Relaxed surfaces of GeMn3Rh4 (R-3m)

Miller indices refer to the conventional cell with roughly a = 5.5 Å, c = 12.7 Å. A slab's termination, or an adsorbate's site, needn't be the most stable one. Unless it was free, the lattice is the bulk crystal's, which may come from another functional.

A (10-11) slab (4 Ge, 12 Mn and 16 Rh atoms, net moment 0.1 μB), relaxed in r2SCAN with the first 16 atoms held:
32
Lattice="5.2493 0 0 -2.3086 4.7144 0 0 0 30.1817" pbc="T T F"
Mn 2.222 0.208 11.745
Rh 4.852 0.196 11.715
Rh 1.087 2.576 11.715
Mn 3.71 2.554 11.684
Rh -0.412 1.914 13.96
Ge 2.251 1.916 13.972
Rh 1.112 4.238 13.983
Mn -1.515 4.294 13.972
Mn 0.73 1.138 16.199
Rh 3.356 1.16 16.229
Rh -0.437 3.495 16.229
Mn 2.183 3.507 16.259
Rh 1.858 0.498 18.474
Ge 4.521 0.5 18.486
Rh 3.382 2.822 18.497
Mn 0.755 2.878 18.486
Mn 0.084 1.532 7.031
Mn 1.557 3.932 6.992
Rh 2.689 1.571 7.292
Rh -1.038 3.871 7.378
Mn 3.812 0.979 9.437
Rh 1.166 0.937 9.472
Ge 0.036 3.305 9.487
Rh 2.56 3.319 9.453
Rh 1.857 2.068 20.726
Rh -1.904 4.442 20.742
Mn 0.705 4.436 20.718
Mn -0.79 2.087 20.773
Rh 0.341 1.438 22.907
Rh 1.775 3.828 22.899
Ge -0.805 3.81 23.035
Mn 2.968 1.473 23.126

A (0001) slab (6 Ge, 18 Mn and 24 Rh atoms), relaxed in r2SCAN with the first 16 atoms held:
48
Lattice="5.5564 0 0 0 9.7042 0 0 0 24.7343" pbc="T T F"
Mn 0.063 1.586 11.315
Ge 2.817 1.586 11.315
Mn 1.352 3.98 11.314
Mn 4.131 4.044 11.316
Ge 0.039 6.438 11.315
Mn 2.841 6.438 11.315
Mn 4.131 8.832 11.314
Mn 1.352 8.897 11.316
Rh 1.406 0.769 13.421
Rh 4.184 0.771 13.353
Rh 2.761 3.196 13.387
Rh 5.512 3.196 13.387
Rh 1.406 5.623 13.353
Rh 4.184 5.621 13.421
Rh 2.734 8.048 13.387
Rh 5.539 8.048 13.387
Mn 2.819 3.235 7.148
Mn 0.041 8.087 7.148
Mn 1.342 0.788 7.156
Mn 4.128 0.852 7.154
Ge 0.057 3.244 7.218
Mn 4.12 5.64 7.156
Mn 1.349 5.704 7.154
Ge 2.835 8.096 7.218
Rh 1.418 2.388 9.238
Rh 2.74 4.823 9.213
Rh 4.196 7.241 9.238
Rh 5.518 9.675 9.213
Rh 4.192 2.412 9.259
Rh 5.541 4.832 9.252
Rh 1.414 7.264 9.259
Rh 2.763 9.684 9.252
Ge 2.817 4.807 15.435
Ge 0.039 9.66 15.435
Mn 4.129 2.339 15.472
Mn 1.365 2.414 15.475
Mn 0.052 4.815 15.464
Mn 1.351 7.191 15.472
Mn 4.144 7.266 15.475
Mn 2.83 9.668 15.464
Rh 5.555 1.559 17.392
Rh 1.426 4.031 17.403
Rh 4.171 4.008 17.378
Rh 2.777 6.411 17.392
Rh 1.393 8.86 17.378
Rh 4.204 8.883 17.403
Rh 2.765 1.585 17.451
Rh 5.543 6.437 17.451

A (21-31) slab (6 Ge, 18 Mn and 24 Rh atoms, net moment 0.2 μB), relaxed in r2SCAN with the first 20 atoms held:
48
Lattice="5.2493 0 0 -1.5986 11.7667 0 0 0 25.2395" pbc="T T F"
Rh 0.312 3.674 10.806
Mn 2.932 3.658 10.835
Rh -0.473 9.571 10.824
Mn 2.15 9.58 10.787
Rh 4.131 1.501 11.745
Mn 1.504 1.546 11.78
Ge 0.691 7.416 11.764
Rh 3.278 7.424 11.756
Rh 1.797 5.2 12.632
Mn 4.42 5.209 12.596
Rh 0.983 11.069 12.615
Mn 3.603 11.053 12.643
Ge 2.961 3.044 13.573
Rh 0.298 3.052 13.564
Rh -0.448 8.896 13.554
Mn 2.175 8.941 13.589
Mn 1.44 0.837 14.405
Rh 4.066 0.828 14.441
Rh 3.253 6.697 14.424
Mn 0.623 6.681 14.452
Mn -0.732 6.623 7.143
Rh 1.922 6.427 7.42
Mn 2.108 10.295 8.04
Ge 2.98 4.317 8.098
Rh 0.249 4.453 8.231
Rh -0.525 10.26 8.304
Mn 1.445 2.145 8.817
Mn 0.658 8.051 8.973
Rh 3.277 8.085 8.969
Rh 4.051 2.234 9.08
Rh 2.603 0.049 9.939
Ge 5.221 0.091 9.875
Rh 1.834 5.867 9.99
Mn 4.44 5.936 9.96
Ge 3.655 10.391 15.339
Rh 1.823 4.503 15.377
Rh 0.945 10.433 15.361
Mn 4.462 4.541 15.465
Rh 0.304 2.254 16.174
Rh -0.507 8.208 16.245
Mn 2.116 8.215 16.284
Mn 2.941 2.345 16.445
Rh 4.209 0.052 17.021
Ge 0.679 6.072 17.114
Rh 3.27 6.09 17.074
Mn 1.523 0.272 17.383
Rh 0.975 9.801 17.901
Mn 3.608 9.687 18.153

A (20-25) slab (12 Ge, 36 Mn and 48 Rh atoms), relaxed in r2SCAN with the first 40 atoms held:
96
Lattice="11.1824 0 0 2.8264 11.5335 0 0 0 24.7322" pbc="T T F"
Rh 4.218 5.409 10.635
Rh 9.81 5.409 10.635
Rh 2.854 11.131 10.633
Rh 8.445 11.131 10.633
Rh 5.618 11.192 10.618
Rh 11.21 11.192 10.618
Rh 1.439 5.412 10.68
Rh 7.03 5.412 10.68
Mn 1.369 1.687 11.499
Mn 6.96 1.687 11.499
Ge 5.643 7.42 11.536
Ge 11.234 7.42 11.536
Mn 2.838 7.478 11.478
Mn 8.429 7.478 11.478
Mn 4.242 1.639 11.551
Mn 9.833 1.639 11.551
Rh 2.821 3.688 12.365
Rh 5.586 3.748 12.351
Rh 8.412 3.688 12.365
Rh 11.177 3.748 12.351
Rh 4.233 9.502 12.412
Rh 7.012 9.499 12.367
Rh 9.824 9.502 12.412
Rh 12.603 9.499 12.367
Mn 2.805 0.034 13.211
Mn 8.396 0.034 13.211
Mn 4.163 5.777 13.232
Mn 9.754 5.777 13.232
Mn 1.444 5.729 13.284
Mn 7.036 5.729 13.284
Ge 2.846 11.51 13.268
Ge 8.437 11.51 13.268
Rh 1.388 2.055 14.1
Rh 4.2 2.059 14.145
Rh 6.979 2.055 14.1
Rh 9.791 2.059 14.145
Rh 2.788 7.838 14.083
Rh 5.615 7.778 14.097
Rh 8.379 7.838 14.083
Rh 11.206 7.778 14.097
Rh 7.057 8.905 7.433
Rh 12.648 8.905 7.433
Rh 4.226 8.9 7.47
Rh 9.817 8.9 7.47
Mn 5.665 10.95 7.935
Mn 11.256 10.95 7.935
Mn 1.481 5.124 8.035
Mn 7.072 5.124 8.035
Mn 4.235 5.186 7.985
Mn 9.826 5.186 7.985
Ge 2.867 10.904 8.064
Ge 8.459 10.904 8.064
Rh 2.82 7.108 8.882
Rh 5.66 7.097 8.921
Rh 8.411 7.108 8.882
Rh 11.251 7.097 8.921
Rh 4.233 1.35 9.033
Rh 9.825 1.35 9.033
Rh 1.409 1.363 9.001
Rh 7 1.363 9.001
Mn 5.617 3.438 9.635
Mn 11.208 3.438 9.635
Ge 2.838 3.345 9.759
Ge 8.429 3.345 9.759
Mn 6.989 9.151 9.818
Mn 12.58 9.151 9.818
Mn 4.277 9.116 9.852
Mn 9.869 9.116 9.852
Ge 2.799 3.992 14.925
Ge 8.39 3.992 14.925
Mn 5.586 4.09 14.961
Mn 11.177 4.09 14.961
Mn 4.265 9.787 15.143
Mn 6.959 9.833 15.113
Mn 9.857 9.787 15.143
Mn 12.55 9.833 15.113
Rh 5.606 0.302 15.696
Rh 11.197 0.302 15.696
Rh 2.752 0.417 15.74
Rh 8.343 0.417 15.74
Rh 4.169 6.121 15.799
Rh 7.013 6.112 15.83
Rh 9.76 6.121 15.799
Rh 12.604 6.112 15.83
Ge 5.591 7.953 16.648
Ge 11.182 7.953 16.648
Mn 2.776 8.138 16.736
Mn 8.368 8.138 16.736
Mn 1.312 2.32 16.827
Mn 6.903 2.32 16.827
Mn 4.213 2.256 16.89
Mn 9.804 2.256 16.89
Rh 2.806 4.355 17.28
Rh 8.397 4.355 17.28
Rh 5.587 4.403 17.383
Rh 11.178 4.403 17.383
